Relaxed point defects in KNaSnS3 (Pnma)

Each is one defect in a periodic cell, named by the atoms that it adds and removes. Nearby atoms may have rearranged, and its site needn't be the most stable one. Unless it was free, the lattice is the bulk crystal's, which may come from another functional.

Sn in place of one Na atom (K12Na11S36Sn13, charge +1), relaxed in r2SCAN:
72
Lattice="0 -11.8004 0 -12.0714 0 0 0 0 -14.4084" pbc="T T T"
K -9.912 -8.837 -14.397
K -9.912 -0.998 -14.4
K -2.157 -10.819 -14.279
K -2.19 -6.853 -14.269
K -2.187 -2.984 -14.268
S -7.869 -10.819 -12.732
S -7.882 -6.88 -12.727
S -7.883 -2.955 -12.726
S -11.725 -10.819 -12.334
S -11.74 -6.888 -12.331
S -11.739 -2.947 -12.328
S -3.576 -8.854 -11.916
S -3.577 -4.919 -11.913
S -3.577 -0.981 -11.915
Sn -9.654 -10.815 -11.237
Na -6.564 -8.849 -11.185
Sn -9.667 -6.886 -11.237
Na -6.557 -4.917 -11.194
Sn -9.667 -2.953 -11.234
Na -6.564 -0.988 -11.183
Na -0.527 -8.858 -10.395
Na -0.529 -4.917 -10.393
Na -0.529 -0.979 -10.397
Sn -3.625 -10.818 -10.345
Sn -3.613 -6.888 -10.348
Sn -3.613 -2.949 -10.35
S -9.611 -8.852 -9.667
S -9.631 -4.92 -9.67
S -9.613 -0.981 -9.671
S -5.697 -10.818 -9.252
S -5.687 -6.884 -9.261
S -5.686 -2.952 -9.26
S -1.833 -6.888 -8.852
S -1.836 -2.948 -8.852
S -1.846 -10.819 -8.847
K -8.171 -10.816 -7.294
K -8.148 -6.842 -7.335
K -8.154 -2.993 -7.342
K -3.897 -8.839 -7.166
K -3.874 -4.918 -7.162
K -3.899 -0.997 -7.164
S -10.228 -8.749 -5.645
S -10.22 -4.916 -5.593
S -10.226 -1.086 -5.647
S -6.365 -4.915 -5.104
S -6.378 -8.897 -5.029
S -6.383 -0.933 -5.031
S -2.614 -10.817 -4.688
S -2.494 -6.877 -4.71
S -2.496 -2.962 -4.709
Sn -11.507 -10.815 -4.074
Sn -8.492 -8.762 -4.08
Sn -8.462 -4.921 -4.075
Sn -8.494 -1.064 -4.079
Na -11.584 -6.805 -4.042
Na -11.588 -3.029 -4.044
Na -5.423 -10.818 -3.157
Sn -2.436 -8.825 -3.156
Na -5.53 -6.883 -3.151
Sn -2.434 -1.012 -3.158
Sn -2.464 -4.92 -3.118
Na -5.535 -2.949 -3.15
S -9.025 -10.812 -2.647
S -8.576 -6.868 -2.482
S -8.583 -2.966 -2.492
S -0.282 -8.873 -2.168
S -0.282 -0.963 -2.169
S -0.379 -4.919 -2.057
S -4.148 -8.838 -1.597
S -4.239 -4.916 -1.623
S -4.147 -0.999 -1.599
K -9.953 -4.918 -0.012

Sn in place of one Na atom (K12Na11S36Sn13, charge +2, atomic moments summing to 0.7 μB), relaxed in r2SCAN:
72
Lattice="0 -11.8004 0 -12.0714 0 0 0 0 -14.4084" pbc="T T T"
K -9.962 -4.919 -14.384
K -9.905 -8.828 -14.335
K -9.905 -1.008 -14.335
K -2.177 -10.817 -14.226
K -2.248 -6.832 -14.205
K -2.25 -3.002 -14.202
S -7.869 -10.82 -12.711
S -7.886 -6.877 -12.711
S -7.887 -2.961 -12.711
S -11.723 -10.819 -12.33
S -11.742 -6.89 -12.329
S -11.742 -2.948 -12.329
S -3.584 -8.856 -11.916
S -3.595 -4.921 -11.905
S -3.584 -0.981 -11.913
Sn -9.658 -10.819 -11.221
Na -6.561 -8.848 -11.18
Sn -9.674 -6.886 -11.224
Na -6.557 -4.919 -11.186
Sn -9.674 -2.95 -11.224
Na -6.563 -0.992 -11.177
Na -0.525 -8.858 -10.391
Na -0.528 -4.918 -10.389
Na -0.525 -0.982 -10.393
Sn -3.627 -10.818 -10.342
Sn -3.616 -6.892 -10.344
Sn -3.615 -2.949 -10.345
S -9.619 -8.854 -9.653
S -9.641 -4.918 -9.662
S -9.621 -0.983 -9.651
S -5.686 -6.887 -9.25
S -5.684 -2.952 -9.25
S -5.694 -10.82 -9.239
S -1.834 -6.889 -8.854
S -1.835 -2.948 -8.853
S -1.845 -10.82 -8.848
K -8.155 -6.852 -7.381
K -8.158 -2.984 -7.383
K -8.184 -10.817 -7.342
K -3.892 -8.834 -7.202
K -3.875 -4.919 -7.192
K -3.894 -1.005 -7.2
S -10.371 -8.881 -5.552
S -10.191 -4.918 -5.628
S -10.372 -0.949 -5.553
S -6.457 -8.891 -5.062
S -6.337 -4.913 -5.092
S -6.457 -0.941 -5.061
S -2.323 -10.815 -4.77
S -2.45 -6.859 -4.729
S -2.449 -2.974 -4.728
Sn -8.535 -8.77 -4.053
Na -11.598 -6.749 -4.068
Sn -8.44 -4.915 -4.097
Na -11.597 -3.085 -4.069
Sn -8.536 -1.061 -4.055
Sn -11.44 -10.816 -3.953
Na -5.422 -10.816 -3.203
Sn -2.375 -8.815 -3.22
Sn -2.374 -1.017 -3.221
Na -5.544 -6.888 -3.145
Sn -2.473 -4.917 -3.103
Na -5.548 -2.942 -3.139
S -9.047 -10.816 -2.6
S -8.622 -6.864 -2.502
S -8.629 -2.966 -2.502
S -0.191 -8.925 -2.252
S -0.19 -0.906 -2.251
S -0.392 -4.916 -2.036
S -4.081 -8.862 -1.667
S -4.079 -0.971 -1.667
S -4.262 -4.916 -1.628

One interstitial Na atom (K24Na25S72Sn24, charge +1), loosely relaxed in r2SCAN:
145
Lattice="-12.0714 -11.8004 0 12.0714 -11.8004 0 0 -11.8004 14.4084" pbc="T T T"
K -2.189 -18.702 0.103
K -2.025 -14.752 0.097
K -2.191 -10.798 0.102
K 9.891 -10.835 0.072
K -2.182 -6.868 0.073
K -2.193 -2.954 0.061
S 4.208 -18.688 1.688
S 4.223 -14.751 1.697
S -7.79 -14.749 1.661
S -7.847 -10.84 1.659
S 4.208 -10.81 1.691
S 4.228 -6.856 1.661
S 0.359 -22.618 2.046
S 0.36 -6.887 2.049
S 0.405 -2.951 2.009
S 0.347 -18.673 2.064
S 0.371 -14.751 2.085
S 0.344 -10.825 2.065
S -3.591 -20.64 2.477
S -3.639 -16.699 2.466
S 8.507 -16.728 2.483
S -3.646 -12.801 2.466
S 8.509 -12.775 2.484
S -3.587 -8.861 2.477
Sn 2.43 -22.607 3.136
Sn -9.619 -14.75 3.136
Sn 2.431 -6.894 3.136
Na 5.503 -20.652 3.231
Sn 2.412 -18.683 3.166
Na 5.517 -16.722 3.241
Sn 2.436 -14.75 3.184
Na 5.514 -12.78 3.242
Sn 2.411 -10.819 3.166
Na 5.5 -8.846 3.24
Na -6.594 -16.733 3.339
Na -6.611 -12.758 3.341
Na -0.531 -24.575 3.959
Na -0.535 -20.648 3.969
Sn -3.645 -18.675 4.044
Na -0.512 -16.708 4.005
Sn 8.458 -14.752 4.041
Na -0.535 -12.792 3.993
Sn -3.651 -10.824 4.043
Na -0.536 -8.859 3.98
Na -0.527 -4.926 3.962
Sn -3.626 -22.605 4.051
Sn -3.666 -14.75 4.053
Sn -3.624 -6.896 4.052
S 2.52 -24.602 4.689
S 2.469 -20.666 4.722
S -9.55 -16.698 4.689
S 2.474 -16.725 4.745
S 2.467 -12.777 4.745
S 2.47 -8.836 4.723
S -5.697 -18.695 5.175
S 6.384 -18.687 5.158
S 6.402 -14.751 5.16
S -5.713 -14.747 5.193
S -5.703 -10.8 5.174
S 6.384 -10.815 5.16
S -1.825 -22.605 5.524
S -1.848 -18.671 5.517
S -1.867 -14.752 5.525
S 10.266 -14.752 5.506
S -1.854 -10.832 5.518
S -1.826 -6.895 5.528
K -3.837 -24.576 7.225
K 3.855 -22.623 7.176
K -8.22 -18.678 7.179
K 3.862 -18.703 7.154
K 8.234 -16.726 7.226
K 3.877 -14.753 7.157
K -8.225 -14.749 7.192
K 3.859 -10.798 7.156
K -3.874 -20.652 7.263
K 8.199 -20.65 7.263
K -3.884 -16.722 7.276
K -3.884 -12.78 7.275
S 1.801 -28.514 8.926
S 1.805 -24.575 8.924
S -10.253 -20.667 8.916
S 1.829 -20.633 8.911
S 1.877 -16.701 8.957
S 1.875 -12.808 8.957
S -6.361 -24.526 9.203
S 5.712 -16.78 9.202
S 5.673 -24.59 9.278
S 5.688 -20.68 9.259
S -6.388 -20.624 9.266
S -6.401 -16.713 9.281
S -2.541 -26.551 9.743
S -2.465 -18.695 9.707
S -2.457 -14.752 9.694
S -2.462 -10.809 9.709
S -2.536 -22.645 9.754
S 9.541 -18.656 9.753
Sn 3.61 -28.517 10.388
Sn 3.613 -24.58 10.388
Sn -8.447 -20.652 10.379
Sn 3.633 -20.651 10.378
Sn 3.697 -16.736 10.398
Sn 3.695 -12.771 10.399
Na 0.512 -30.479 10.463
Na 0.521 -26.539 10.478
Na 0.509 -22.603 10.457
Na 0.537 -18.688 10.468
Na 0.512 -14.755 10.451
Na 0.539 -10.829 10.473
Na -5.35 -26.553 10.786
Na 6.582 -18.738 11.142
Na -5.505 -22.577 11.154
Na 6.569 -22.626 11.189
Na -5.53 -18.678 11.207
Na -5.52 -14.75 11.201
Sn -2.471 -28.514 11.311
Sn -2.473 -24.588 11.311
Sn 9.652 -20.663 11.294
Sn -2.428 -20.637 11.295
Sn -2.418 -16.716 11.266
Sn -2.417 -12.79 11.266
S 3.569 -22.609 11.949
S -8.513 -18.691 11.949
S 3.545 -26.549 11.953
S -8.441 -22.62 11.963
S 3.638 -18.686 11.964
S 3.777 -14.753 11.985
S -0.351 -32.435 12.383
S -0.413 -28.512 12.418
S -0.415 -24.579 12.417
S -0.358 -20.662 12.384
S -0.352 -16.714 12.367
S -0.351 -12.798 12.366
S 7.858 -24.582 12.741
S -4.214 -16.722 12.741
S -4.319 -28.5 12.76
S -4.319 -24.612 12.764
S -4.224 -20.657 12.768
S 7.855 -20.648 12.766
Na -5.976 -26.56 13.99
K -9.956 -24.565 14.349
K 2.181 -32.429 14.363
K 2.194 -28.519 14.381
K 2.195 -24.58 14.38
K 2.182 -20.671 14.362
K 2.115 -16.738 14.352

One K vacancy (K23Na24S72Sn24, charge -1), relaxed in r2SCAN:
143
Lattice="-12.0714 -11.8004 0 12.0714 -11.8004 0 0 -11.8004 14.4084" pbc="T T T"
K -2.168 -18.626 0.047
K 9.904 -10.817 0.048
K -2.166 -3.008 0.048
K -2.152 -14.483 0.053
K -2.154 -7.151 0.053
S 4.201 -18.681 1.671
S -7.871 -14.75 1.671
S 4.196 -14.744 1.663
S -7.873 -10.818 1.674
S 4.204 -10.813 1.675
S 4.196 -6.885 1.661
S 0.341 -22.618 2.043
S 0.347 -18.692 2.045
S 0.346 -2.941 2.048
S 0.345 -14.768 2.059
S 0.338 -10.815 2.064
S 0.345 -6.861 2.058
S -3.572 -20.652 2.472
S -3.574 -16.711 2.486
S 8.495 -16.722 2.485
S -3.602 -12.804 2.49
S 8.498 -12.781 2.472
S -3.604 -8.829 2.491
Sn 2.404 -22.617 3.15
Sn 2.399 -10.815 3.146
Na 5.51 -20.647 3.232
Sn 2.409 -18.685 3.152
Na -6.565 -16.72 3.218
Na 5.498 -16.707 3.225
Sn -9.662 -14.749 3.152
Sn 2.412 -14.742 3.155
Na -6.56 -12.787 3.232
Na 5.495 -12.775 3.225
Na 5.497 -8.846 3.222
Sn 2.413 -6.889 3.154
Na -0.548 -12.775 3.943
Na -0.55 -8.846 3.941
Na -0.54 -24.583 3.96
Sn -3.627 -22.617 4.039
Na -0.539 -20.652 3.96
Sn -3.628 -18.681 4.037
Na -0.544 -16.718 3.961
Sn 8.442 -14.753 4.037
Sn -3.627 -10.817 4.016
Na -0.543 -4.917 3.967
Sn -3.64 -14.74 4.058
Sn -3.644 -6.892 4.058
S 2.456 -24.581 4.719
S 2.454 -20.653 4.719
S -9.606 -16.713 4.717
S 2.464 -16.719 4.716
S 2.481 -12.788 4.727
S 2.482 -8.841 4.726
S -5.691 -18.69 5.145
S 6.38 -14.739 5.145
S -5.689 -10.817 5.142
S 6.383 -10.813 5.147
S 6.363 -18.661 5.168
S -5.705 -14.773 5.167
S -1.831 -22.617 5.517
S -1.833 -18.69 5.518
S -1.837 -14.754 5.531
S 10.236 -14.745 5.518
S -1.84 -10.814 5.51
S -1.841 -6.877 5.532
K 3.902 -22.618 7.135
K -8.203 -18.686 7.137
K 3.878 -18.679 7.141
K -8.192 -14.757 7.14
K 3.866 -14.748 7.137
K 3.852 -10.817 7.134
K -3.853 -24.586 7.264
K -3.85 -20.65 7.266
K 8.204 -20.657 7.253
K -3.853 -16.722 7.267
K 8.216 -16.712 7.269
K -3.864 -12.779 7.252
S 1.865 -24.587 8.828
S 1.862 -20.649 8.83
S 1.837 -28.53 8.859
S -10.257 -20.649 8.875
S 1.837 -16.704 8.858
S 1.809 -12.787 8.875
S -6.41 -24.583 9.209
S -6.406 -20.648 9.211
S -6.385 -16.708 9.246
S 5.686 -16.724 9.248
S 5.704 -24.59 9.263
S 5.703 -20.649 9.266
S -2.488 -26.554 9.682
S -2.483 -22.618 9.68
S -2.486 -18.679 9.683
S 9.602 -18.683 9.696
S -2.473 -14.753 9.696
S -2.463 -10.818 9.696
Sn 3.627 -24.586 10.346
Sn 3.625 -20.65 10.347
Sn -8.453 -20.648 10.342
Sn 3.614 -12.786 10.341
Na 0.528 -30.48 10.439
Sn 3.621 -28.514 10.35
Na 0.499 -26.558 10.361
Na 0.509 -22.621 10.361
Na 0.502 -18.673 10.365
Sn 3.621 -16.719 10.351
Na 0.516 -14.76 10.432
Na 0.532 -10.815 10.44
Na -5.486 -26.545 11.135
Na -5.478 -22.618 11.127
Na -5.485 -18.676 11.139
Na 6.572 -22.622 11.18
Na 6.572 -18.677 11.189
Na -5.491 -14.761 11.186
Sn -2.416 -28.489 11.257
Sn -2.411 -24.555 11.284
Sn -2.411 -20.681 11.284
Sn 9.657 -20.643 11.255
Sn -2.415 -16.746 11.258
Sn -2.413 -12.792 11.255
S 3.57 -26.549 11.917
S -8.5 -22.618 11.907
S 3.569 -22.619 11.909
S -8.498 -18.684 11.915
S 3.568 -18.685 11.917
S 3.572 -14.749 11.914
S -0.28 -24.623 12.226
S -0.28 -20.613 12.224
S -0.34 -28.514 12.343
S -0.341 -16.721 12.344
S -0.348 -32.454 12.358
S -0.346 -12.784 12.356
S -4.204 -28.502 12.742
S -4.257 -24.595 12.672
S 7.871 -24.585 12.743
S 7.868 -20.654 12.742
S -4.259 -20.637 12.67
S -4.202 -16.73 12.747
K 2.17 -32.449 14.343
K 2.153 -28.505 14.344
K -9.902 -24.586 14.343
K 2.153 -16.728 14.344
K 2.073 -24.553 14.354
K 2.07 -20.68 14.354
